Relaxed point defects in Mg2CuGaS4 (Pmn21)

Each is one defect in a periodic cell, named by the atoms that it adds and removes. Nearby atoms may have rearranged, and its site needn't be the most stable one. Unless it was free, the lattice is the bulk crystal's, which may come from another functional.

Mg in place of one S atom (Cu8Ga8Mg17S31, charge -3, atomic moments summing to 0.5 μB), relaxed in r2SCAN+rVV10:
64
Lattice="7.73 6.6848 -6.3273 7.73 -6.6848 -6.3273 -7.73 6.6848 -6.3273" pbc="T T T"
S 7.79 5.722 -16.648
Mg 9.68 4.495 -15.82
Mg 5.834 4.591 -15.778
Cu 3.976 7.811 -15.716
S 3.904 1.001 -13.546
S 9.683 4.503 -13.39
S 3.898 7.772 -13.441
S 1.965 11.248 -13.371
S 2.032 4.487 -13.304
S 5.824 4.606 -13.339
S 7.682 1.125 -12.867
Mg 1.966 2.121 -12.7
Mg 9.814 2.107 -12.673
Ga 3.934 5.647 -12.625
Cu 7.789 5.658 -12.629
Mg 1.952 8.923 -12.564
Cu 0.121 12.438 -12.62
Mg 5.706 2.315 -12.497
Cu 0.01 5.228 -12.393
S 3.928 -1.095 -10.366
Mg -1.63 4.479 -10.399
S 3.718 5.662 -10.382
Ga -0.113 7.554 -10.41
S 1.969 2.088 -10.303
S 10.109 2.409 -10.339
S 7.756 5.674 -10.329
S 11.635 -0.982 -10.223
S -1.816 2.089 -10.209
S 5.553 2.353 -10.154
Mg 1.561 4.512 -10.153
S -2.011 9.018 -10.225
S 7.742 -1.166 -10.108
S 1.928 8.872 -10.136
Mg 9.749 -2.222 -9.46
Cu 3.852 1.03 -9.469
Ga 0.102 1.143 -9.452
Mg 9.794 4.575 -9.503
Mg 5.817 -2.302 -9.395
Mg 5.714 4.595 -9.425
Cu 3.832 7.752 -9.382
Ga 7.868 1.37 -9.338
Mg -0.421 6.245 -8.208
S 1.161 4.502 -7.778
S 7.721 -5.544 -7.287
S 3.846 1 -7.196
S 0.146 1.103 -7.17
S -2.051 4.576 -7.248
S 3.788 7.284 -7.147
S 6.074 4.548 -7.046
S 5.676 -2.345 -6.896
Mg 2.067 2.615 -6.472
S 7.703 0.834 -6.422
Mg -1.826 2.273 -6.394
Mg 5.62 -4.837 -6.3
Ga 3.783 -1.074 -6.31
Mg 5.731 2.287 -6.343
Ga -3.859 5.579 -6.329
Ga 3.76 4.893 -6.215
Cu -0.035 5.118 -5.917
S 4.018 -0.938 -4.054
S 1.91 2.168 -3.981
S -1.962 2.096 -3.926
Ga 0.012 1.134 -3.254
Cu 3.862 1.19 -3.198
